Relaxed structures: Pm-3m Ca3SnO(110) on Pm-3m LaAlO3(110)

2 cells of Ca3SnO(110) on 3 of LaAlO3(110), with [1-10] along [1-11]; the film is strained by −3.9% and −3.9% in the plane and +2.1% along its normal. The learned potential PET-MAD placed the film on the substrate, for up to three pairs of terminations. DFT then relaxed up to 6 Å on each side of the interface, with the rest of the substrate held and the rest of the film rigid, and the same atoms of each slab alone.

The interface (21 Al, 42 Ca, 21 La, 77 O and 14 Sn atoms), relaxed in r2SCAN+rVV10:
175
Lattice="3.7748 5.3384 0 -7.5497 5.3384 0 0 0 57.6" pbc="T T F"
O -5.662 4.324 7.069
O -1.887 4.324 7.069
O 1.888 4.324 7.069
O 0.001 2.528 7.97
La -3.774 5.275 8.034
La 0.001 5.275 8.034
O -3.774 7.867 7.97
O 0.001 7.867 7.97
La -3.774 10.614 8.034
Al -1.886 2.825 8.143
Al 1.889 2.824 8.143
Al -1.886 8.163 8.143
O -5.661 6.617 9.278
O -1.886 6.617 9.278
O 1.889 6.617 9.278
O -1.887 3.895 9.595
O 1.887 3.895 9.595
O -1.887 9.234 9.595
O 0 0.019 10.754
La -0.002 2.647 10.779
Al -5.661 5.342 10.753
Al -1.886 5.342 10.753
Al 1.888 5.342 10.753
O -3.774 5.357 10.754
O 0 5.357 10.754
La -3.777 7.986 10.779
La -0.002 7.985 10.779
O -1.887 1.38 12.047
O -5.662 6.718 12.047
O -1.887 6.718 12.047
O -5.66 4.064 12.162
O -1.885 4.064 12.162
O 1.889 4.064 12.162
La 0 0 13.43
O -3.775 2.669 13.43
Al -1.887 2.669 13.43
O 0 2.669 13.43
Al 1.887 2.669 13.43
La -3.775 5.338 13.43
La 0 5.338 13.43
O -3.775 8.008 13.43
Al -1.887 8.008 13.43
O -1.887 1.335 14.764
O -5.662 4.004 14.764
O -1.887 4.004 14.764
O 1.887 4.004 14.764
O -5.662 6.673 14.764
O -1.887 6.673 14.764
O 0 0 16.099
La -3.775 2.669 16.099
La 0 2.669 16.099
Al -5.662 5.338 16.099
O -3.775 5.338 16.099
Al -1.887 5.338 16.099
O 0 5.338 16.099
Al 1.887 5.338 16.099
La -3.775 8.008 16.099
O -1.887 1.335 17.433
O -5.662 4.004 17.433
O -1.887 4.004 17.433
O 1.887 4.004 17.433
O -5.662 6.673 17.433
O -1.887 6.673 17.433
La 0 0 18.768
O -3.775 2.669 18.768
Al -1.887 2.669 18.768
O 0 2.669 18.768
Al 1.887 2.669 18.768
La -3.775 5.338 18.768
La 0 5.338 18.768
O -3.775 8.008 18.768
Al -1.887 8.008 18.768
O -5.638 4.072 20.031
O -1.897 4.079 20.034
O 1.873 4.037 20.082
O -1.879 1.382 20.161
O -5.668 6.722 20.17
O -1.889 6.741 20.169
La 0.014 2.602 21.448
Al -1.864 5.351 21.422
O 0.008 5.39 21.443
La 0.002 7.983 21.392
La -3.792 8.051 21.45
O -3.785 10.646 21.397
Al -5.693 5.337 21.451
Al 1.898 5.327 21.487
O -3.768 5.402 21.467
O -1.851 3.92 22.597
O -1.827 9.226 22.579
O 1.78 3.901 22.726
O -5.731 6.6 22.942
O 1.931 6.588 22.934
O -1.854 6.587 22.951
Al -1.918 2.82 23.992
La -3.758 5.336 23.971
Al -1.851 8.166 24.024
Al 1.871 2.731 24.145
La 0.046 5.305 24.139
O -3.736 7.943 24.126
O 0.031 7.91 24.08
O -0.11 2.545 24.35
La -3.791 10.639 24.631
O -5.567 4.244 25.159
O -1.878 4.328 25.179
O 1.837 4.076 25.378
Ca -0.946 3.001 26.855
Ca -4.828 5.164 27.098
Ca 2.192 3.249 27.647
Ca -1.687 5.846 28.245
Sn 0.112 0.475 28.31
O 0.085 4.295 28.346
O -3.737 6.907 28.325
Sn -3.54 2.986 28.573
Ca 1.142 5.656 29.929
Ca -2.752 8.427 29.908
Ca -0.691 3.068 30.121
Ca -4.586 5.835 30.155
Ca 0.13 0.369 31.812
O -1.725 1.704 31.826
Ca -3.645 3.022 31.752
O -5.537 4.395 31.805
Sn -1.745 5.722 31.799
Sn 2.047 3.072 31.85
Ca -0.799 3.053 33.507
Ca -4.574 5.722 33.507
Ca 1.088 5.722 33.507
Ca -2.687 8.391 33.507
Sn 0.144 0.384 35.244
Sn -3.63 3.053 35.244
Ca 2.032 3.053 35.244
O 0.144 4.387 35.244
Ca -1.743 5.722 35.244
O -3.63 7.057 35.244
Ca -0.799 3.053 36.981
Ca -4.574 5.722 36.981
Ca 1.088 5.722 36.981
Ca -2.687 8.391 36.981
Ca 0.144 0.384 38.717
O -1.743 1.718 38.717
Ca -3.63 3.053 38.717
Sn 2.032 3.053 38.717
O -5.518 4.387 38.717
Sn -1.743 5.722 38.717
Ca -0.799 3.053 40.454
Ca -4.574 5.722 40.454
Ca 1.088 5.722 40.454
Ca -2.687 8.391 40.454
Sn 0.144 0.384 42.191
Sn -3.63 3.053 42.191
Ca 2.032 3.053 42.191
O 0.144 4.387 42.191
Ca -1.743 5.722 42.191
O -3.63 7.057 42.191
Ca -0.799 3.053 43.928
Ca -4.574 5.722 43.928
Ca 1.088 5.722 43.928
Ca -2.687 8.391 43.928
O -1.743 1.721 45.627
Sn 2.046 3.074 45.629
O -5.518 4.39 45.627
Sn -1.729 5.744 45.629
Ca 0.131 0.367 45.659
Ca -3.644 3.036 45.659
Ca -0.76 3.111 47.279
Ca -4.535 5.781 47.279
Ca 1.106 5.748 47.529
Ca -2.669 8.417 47.529
Sn 0.169 0.421 49.034
Sn -3.606 3.09 49.034
O 0.037 4.243 49.144
O -3.738 6.912 49.144
Ca 2.107 3.162 49.276
Ca -1.668 5.831 49.276
Ca -1.014 2.757 50.53
Ca -4.789 5.426 50.53

The strained slab of Pm-3m Ca3SnO(110) alone (42 Ca, 14 O and 14 Sn atoms), relaxed in r2SCAN+rVV10:
70
Lattice="3.7748 5.3384 0 -7.5497 5.3384 0 0 0 38.4" pbc="T T F"
Ca -1.006 2.783 7.422
Ca -4.781 5.452 7.422
Ca 2.129 3.212 8.679
Ca -1.646 5.882 8.678
O 0.05 4.276 8.794
O -3.725 6.946 8.794
Sn 0.189 0.47 8.915
Sn -3.585 3.139 8.915
Ca 1.121 5.791 10.415
Ca -2.654 8.459 10.415
Ca -0.738 3.161 10.637
Ca -4.513 5.83 10.637
Ca 0.16 0.426 12.273
O -1.721 1.77 12.286
Ca -3.615 3.096 12.274
Sn 2.072 3.131 12.26
O -5.496 4.439 12.286
Sn -1.703 5.8 12.26
Ca -0.773 3.11 13.989
Ca -4.548 5.779 13.989
Ca 1.114 5.779 13.989
Ca -2.66 8.449 13.989
Sn 0.171 0.441 15.726
Sn -3.604 3.11 15.726
Ca 2.058 3.11 15.726
O 0.171 4.445 15.726
Ca -1.717 5.779 15.726
O -3.604 7.114 15.726
Ca -0.773 3.11 17.462
Ca -4.548 5.779 17.462
Ca 1.114 5.779 17.462
Ca -2.66 8.449 17.462
Ca 0.171 0.441 19.199
O -1.717 1.776 19.199
Ca -3.604 3.11 19.199
Sn 2.058 3.11 19.199
O -5.492 4.445 19.199
Sn -1.717 5.779 19.199
Ca -0.773 3.11 20.936
Ca -4.548 5.779 20.936
Ca 1.114 5.779 20.936
Ca -2.66 8.449 20.936
Sn 0.171 0.441 22.672
Sn -3.604 3.11 22.672
Ca 2.058 3.11 22.672
O 0.171 4.445 22.672
Ca -1.717 5.779 22.672
O -3.604 7.114 22.672
Ca -0.773 3.11 24.409
Ca -4.548 5.779 24.409
Ca 1.114 5.779 24.409
Ca -2.66 8.449 24.409
Ca 0.157 0.424 26.14
O -1.716 1.778 26.109
Ca -3.618 3.094 26.14
Sn 2.072 3.132 26.111
O -5.491 4.448 26.109
Sn -1.703 5.801 26.111
Ca -0.733 3.169 27.761
Ca -4.508 5.838 27.761
Ca 1.132 5.805 28.011
Ca -2.642 8.474 28.011
Sn 0.195 0.479 29.515
Sn -3.58 3.148 29.515
O 0.063 4.3 29.626
O -3.712 6.969 29.626
Ca 2.133 3.219 29.758
Ca -1.642 5.889 29.758
Ca -0.988 2.814 31.011
Ca -4.763 5.483 31.011
